Relaxed structures: Cmcm SrSn(010) on P-43m Cu3TaSe4(110)

6 cells of SrSn(010) on 3 of Cu3TaSe4(110), with [100] along [1-11]; the film is strained by +2.0% and −4.0% in the plane and +0.6% along its normal. The learned potential PET-MAD placed the film on the substrate, for up to three pairs of terminations. DFT then relaxed up to 6 Å on each side of the interface, with the rest of the substrate held and the rest of the film rigid, and the same atoms of each slab alone.

The interface (45 Cu, 60 Se, 24 Sn, 24 Sr and 15 Ta atoms), relaxed in r2SCAN+rVV10:
168
Lattice="5.6194 7.947 0 -11.2388 7.947 0 0 0 44.8" pbc="T T F"
Se -1.333 4.203 6.958
Se -6.952 12.15 6.958
Se -1.333 12.15 6.958
Cu -8.183 6.09 7.454
Cu -2.563 6.09 7.454
Cu 3.056 6.09 7.454
Se 1.407 2.013 8.906
Ta -2.805 3.965 8.923
Se -4.212 9.96 8.906
Se 1.407 9.96 8.906
Ta -8.425 11.912 8.923
Ta -2.805 11.912 8.923
Cu -5.61 3.996 8.975
Cu 0.009 3.996 8.975
Cu -5.61 11.943 8.975
Se -4.231 6.023 9.069
Se 1.389 6.023 9.069
Se -4.231 13.97 9.069
Se -1.415 3.929 10.938
Se -7.018 7.948 10.947
Se -1.398 7.948 10.947
Se 4.221 7.948 10.947
Cu -8.491 9.909 10.927
Cu -2.872 9.909 10.927
Cu 2.747 9.909 10.927
Se -7.035 11.876 10.938
Se -1.415 11.876 10.938
Cu -8.383 5.931 10.996
Cu -2.764 5.931 10.996
Cu 2.856 5.931 10.996
Cu 0 0 12.942
Se 1.397 1.998 12.942
Se -4.222 5.949 12.942
Se 1.397 5.949 12.942
Ta -8.429 7.947 12.942
Cu -5.619 7.947 12.942
Ta -2.81 7.947 12.942
Cu 0 7.947 12.942
Ta 2.81 7.947 12.942
Se -4.222 9.945 12.942
Se 1.397 9.945 12.942
Se -4.222 13.896 12.942
Cu -2.81 1.987 14.929
Se -1.397 3.974 14.918
Cu -8.429 5.96 14.929
Cu -2.81 5.96 14.929
Cu 2.81 5.96 14.929
Se -7.017 7.947 14.94
Se -1.397 7.947 14.94
Se 4.222 7.947 14.94
Cu -8.429 9.934 14.929
Cu -2.81 9.934 14.929
Se -7.017 11.921 14.918
Se -1.397 11.921 14.918
Se 1.397 1.976 16.916
Cu -5.619 3.973 16.916
Ta -2.81 3.974 16.916
Cu 0 3.974 16.916
Ta 2.81 3.974 16.916
Se -4.222 5.971 16.916
Se 1.397 5.971 16.916
Se -4.222 9.923 16.916
Se 1.397 9.923 16.916
Cu -5.619 11.921 16.916
Ta -2.81 11.921 16.916
Se -4.222 13.918 16.916
Cu -2.81 1.987 18.902
Se -1.397 3.974 18.913
Cu -8.429 5.96 18.902
Cu -2.81 5.96 18.902
Cu 2.81 5.96 18.902
Se -7.017 7.947 18.892
Se -1.397 7.947 18.892
Se 4.222 7.947 18.892
Cu -8.429 9.934 18.902
Cu -2.81 9.934 18.902
Se -7.017 11.921 18.913
Se -1.397 11.921 18.913
Cu 0 0 20.889
Se 1.397 1.998 20.889
Se -4.222 5.949 20.889
Se 1.397 5.949 20.889
Ta -8.429 7.947 20.889
Cu -5.619 7.947 20.889
Ta -2.81 7.947 20.889
Cu 0 7.947 20.889
Ta 2.81 7.947 20.889
Se -4.222 9.945 20.889
Se 1.397 9.945 20.889
Se -4.222 13.896 20.889
Se -1.308 11.813 22.741
Se -7.102 11.99 22.711
Se -1.371 3.988 22.807
Cu -8.262 5.908 22.808
Cu -2.815 9.868 22.817
Cu -2.774 1.982 22.874
Cu -2.849 5.952 22.883
Cu 2.75 6.029 22.872
Se -1.402 7.91 22.896
Se -7.004 7.975 22.876
Se 4.242 7.954 22.881
Cu -8.457 9.963 22.933
Cu -5.489 12.094 24.475
Cu 0.119 4.008 24.733
Se -4.394 9.925 24.678
Ta -2.783 11.755 24.688
Ta -2.773 3.992 24.808
Ta 2.917 4.174 24.838
Cu 0.052 11.683 24.788
Se -4.336 5.9 24.914
Se 1.388 6.123 24.927
Se 1.621 9.853 25
Se -3.881 13.93 24.951
Se -9.604 10.071 25.089
Se -6.634 12.775 26.479
Se -1.499 11.135 26.63
Se -1.282 4.186 26.72
Cu 2.775 6.303 26.884
Cu -3.22 5.667 26.997
Cu -3.381 12.834 27.11
Sr -3.689 9.024 28.078
Sr -10.291 7.62 28.333
Sr -2.912 2.215 28.375
Sr 0.018 6.322 28.516
Sr -6.37 5.087 28.741
Sr -7.612 11.431 28.829
Sn 3.262 6.99 29.312
Sn 0.443 2.884 29.397
Sn -6.993 8.257 29.372
Sn -0.434 9.555 29.41
Sn -4.238 12.132 29.366
Sn -3.246 5.727 29.489
Sn -1.359 4.285 31.219
Sn -2.276 10.969 31.212
Sn -6.041 13.567 31.154
Sn -5.128 7.019 31.291
Sn 1.413 8.233 31.273
Sn -8.896 9.535 31.307
Sr -0.948 0.944 31.877
Sr -4.629 3.62 31.907
Sr 1.895 4.949 31.916
Sr -8.422 6.285 31.932
Sr -1.851 7.645 31.934
Sr -5.567 10.263 31.906
Sr -1.38 4.281 34.661
Sr -5.126 6.93 34.661
Sr 1.43 8.254 34.661
Sr -8.872 9.579 34.661
Sr -2.316 10.903 34.661
Sr -6.062 13.552 34.661
Sn -0.911 0.97 35.399
Sn -4.657 3.619 35.399
Sn 1.898 4.943 35.399
Sn -8.404 6.268 35.399
Sn -1.848 7.592 35.399
Sn -5.594 10.241 35.399
Sn -2.784 2.291 37.325
Sn -6.531 4.939 37.325
Sn 0.025 6.264 37.325
Sn -10.277 7.588 37.325
Sn -3.721 8.913 37.325
Sn -7.467 11.562 37.325
Sr 0.495 2.954 37.885
Sr -3.252 5.603 37.885
Sr 3.304 6.928 37.885
Sr -6.998 8.252 37.885
Sr -0.442 9.577 37.885
Sr -4.188 12.226 37.885

The strained slab of Cmcm SrSn(010) alone (24 Sn and 24 Sr atoms), relaxed in r2SCAN+rVV10:
48
Lattice="5.6194 7.947 0 -11.2388 7.947 0 0 0 22.4" pbc="T T F"
Sr -2.784 2.298 6.599
Sr -6.53 4.947 6.599
Sr 0.025 6.271 6.599
Sr -10.277 7.596 6.599
Sr -3.721 8.92 6.599
Sr -7.467 11.569 6.599
Sn 0.494 2.96 7.19
Sn -3.252 5.609 7.19
Sn 3.304 6.934 7.19
Sn -6.999 8.258 7.19
Sn -0.443 9.582 7.19
Sn -4.189 12.232 7.19
Sn -1.379 4.284 9.109
Sn -5.126 6.933 9.109
Sn 1.43 8.257 9.109
Sn -8.872 9.582 9.109
Sn -2.316 10.906 9.109
Sn -6.062 13.555 9.109
Sr -0.911 0.973 9.822
Sr -4.657 3.622 9.822
Sr 1.899 4.946 9.822
Sr -8.403 6.271 9.822
Sr -1.847 7.595 9.822
Sr -5.594 10.244 9.822
Sr -1.378 4.283 12.562
Sr -5.124 6.932 12.562
Sr 1.432 8.256 12.562
Sr -8.87 9.581 12.562
Sr -2.314 10.905 12.562
Sr -6.06 13.554 12.562
Sn -0.909 0.972 13.3
Sn -4.655 3.621 13.3
Sn 1.9 4.945 13.3
Sn -8.402 6.27 13.3
Sn -1.846 7.594 13.3
Sn -5.592 10.243 13.3
Sn -2.782 2.292 15.226
Sn -6.529 4.941 15.226
Sn 0.027 6.266 15.226
Sn -10.275 7.59 15.226
Sn -3.719 8.915 15.226
Sn -7.465 11.564 15.226
Sr 0.497 2.956 15.786
Sr -3.25 5.605 15.786
Sr 3.306 6.93 15.786
Sr -6.996 8.254 15.786
Sr -0.44 9.579 15.786
Sr -4.186 12.228 15.786
